Relaxed structures from a DFT study of gaseous GeMe3(StBu); name: (tert-butanethiolato)trimethylgermane

They can include metastable forms and fragments. An ion may have rearranged or come apart. Learned potentials proposed many of the starting structures.

The neutral form of GeMe3(StBu) (7 C, 1 Ge, 18 H and 1 S atoms, singlet), relaxed in ωB97X-D3(BJ):
27
pbc="F F F"
Ge 0.721 -1.418 -0.014
C 1.634 -1.246 -1.73
H 1.8 -2.247 -2.158
H 2.61 -0.76 -1.587
H 1.05 -0.653 -2.447
C 1.744 -2.609 1.141
H 1.228 -2.75 2.102
H 1.867 -3.59 0.658
H 2.741 -2.189 1.339
C -1.075 -2.133 -0.276
H -1.613 -2.193 0.681
H -0.993 -3.148 -0.695
H -1.664 -1.522 -0.975
C -0.421 1.611 -1.121
C -0.477 1.625 0.407
C -0.087 3.014 0.928
C -1.882 1.263 0.899
S 0.761 0.479 1.142
H -0.753 0.645 -1.528
H 0.6 1.806 -1.48
H -1.089 2.389 -1.529
H -0.814 3.765 0.577
H 0.913 3.301 0.571
H -0.077 3.033 2.029
H -1.926 1.279 1.998
H -2.619 1.987 0.51
H -2.178 0.26 0.561

The cation of GeMe3(StBu) (7 C, 1 Ge, 18 H and 1 S atoms, charge +1, doublet), relaxed in ωB97X-D3(BJ):
27
pbc="F F F"
Ge -0.516 -0.401 -1.628
C -2.224 -0.693 -0.772
H -2.835 -1.281 -1.475
H -2.14 -1.261 0.163
H -2.744 0.257 -0.586
C -0.603 0.675 -3.228
H 0.402 0.924 -3.596
H -1.168 1.602 -3.058
H -1.12 0.094 -4.009
C 0.661 -1.93 -1.757
H 0.648 -2.54 -0.846
H 1.692 -1.622 -1.982
H 0.301 -2.545 -2.597
C -0.623 1.244 2.017
C 0.698 0.673 1.464
C 1.907 1.382 2.088
C 0.78 -0.844 1.642
S 0.688 1.139 -0.297
H -1.503 0.751 1.581
H -0.701 2.331 1.861
H -0.631 1.06 3.103
H 1.909 1.185 3.171
H 2.854 1.008 1.672
H 1.86 2.471 1.937
H -0.102 -1.356 1.235
H 1.687 -1.259 1.178
H 0.825 -1.063 2.72

The anion of GeMe3(StBu) (7 C, 1 Ge, 18 H and 1 S atoms, charge -1, doublet), relaxed in ωB97X-D3(BJ):
27
pbc="F F F"
Ge 0.714 -1.17 -0.71
C 0.984 -1.597 -2.702
H 1.11 -2.688 -2.843
H 1.881 -1.087 -3.093
H 0.113 -1.265 -3.292
C 2.3 -2.114 0.035
H 2.214 -2.205 1.129
H 2.387 -3.124 -0.403
H 3.224 -1.556 -0.188
C -0.781 -2.426 -0.3
H -0.972 -2.436 0.784
H -0.522 -3.448 -0.633
H -1.709 -2.123 -0.814
C -1.861 1.092 0.467
C -0.541 1.647 1.019
C 0.123 2.534 -0.042
C -0.834 2.488 2.27
S 0.58 0.284 1.499
H -2.339 0.429 1.206
H -1.677 0.503 -0.445
H -2.562 1.913 0.219
H -0.545 3.365 -0.341
H 0.368 1.933 -0.933
H 1.063 2.958 0.347
H 0.102 2.887 2.694
H -1.502 3.337 2.026
H -1.317 1.871 3.045

The neutral form of GeMe2(StBu) (6 C, 1 Ge, 15 H and 1 S atoms, doublet), relaxed in ωB97X-D3(BJ):
23
pbc="F F F"
Ge -0.708 0.47 -1.582
C 0.924 0.236 -2.657
H 0.652 0.071 -3.71
H 1.518 1.161 -2.582
H 1.535 -0.606 -2.307
C -1.725 1.97 -2.327
H -1.112 2.885 -2.281
H -2.649 2.137 -1.757
H -1.98 1.773 -3.379
C -1.095 -1.277 1.609
C 0.163 -0.429 1.4
C 1.23 -1.23 0.653
C 0.711 0.047 2.751
S -0.275 1.113 0.495
H -0.851 -2.179 2.196
H -1.517 -1.596 0.644
H -1.867 -0.707 2.148
H 0.835 -1.637 -0.29
H 1.557 -2.084 1.27
H 2.108 -0.607 0.425
H 0.96 -0.823 3.381
H -0.033 0.658 3.286
H 1.621 0.652 2.617

The cation of GeMe2(StBu) (6 C, 1 Ge, 15 H and 1 S atoms, charge +1, singlet), relaxed in ωB97X-D3(BJ):
23
pbc="F F F"
Ge -1.231 -0.736 1.127
C -2.121 -0.966 2.804
H -3.2 -0.79 2.668
H -1.986 -2.006 3.14
H -1.721 -0.277 3.559
C -1.837 -1.732 -0.394
H -2.239 -2.694 -0.044
H -2.657 -1.164 -0.864
H -1.045 -1.896 -1.134
C 0.06 1.211 -1.518
C 1.111 0.812 -0.483
C 2.132 1.94 -0.284
C 1.813 -0.499 -0.833
S 0.326 0.669 1.2
H -0.683 0.417 -1.684
H -0.465 2.132 -1.223
H 0.56 1.398 -2.481
H 2.668 2.101 -1.232
H 1.642 2.884 -0.003
H 2.873 1.683 0.487
H 1.104 -1.331 -0.959
H 2.351 -0.375 -1.786
H 2.546 -0.78 -0.063

The anion of GeMe2(StBu) (6 C, 1 Ge, 15 H and 1 S atoms, charge -1, singlet), relaxed in ωB97X-D3(BJ):
23
pbc="F F F"
Ge -1.049 -1.512 0.512
C -1.681 -1.666 2.431
H -2.426 -2.479 2.498
H -0.844 -1.911 3.106
H -2.156 -0.735 2.788
C -2.802 -0.792 -0.221
H -3.193 0.032 0.401
H -2.674 -0.417 -1.251
H -3.554 -1.603 -0.247
C 0.513 0.589 -1.805
C 1.194 0.739 -0.44
C 1.81 2.138 -0.324
C 2.291 -0.322 -0.289
S -0.039 0.58 0.908
H 0.067 -0.413 -1.903
H -0.291 1.333 -1.918
H 1.244 0.728 -2.625
H 2.576 2.294 -1.107
H 1.035 2.914 -0.433
H 2.286 2.272 0.661
H 1.848 -1.33 -0.32
H 3.038 -0.233 -1.101
H 2.806 -0.206 0.678
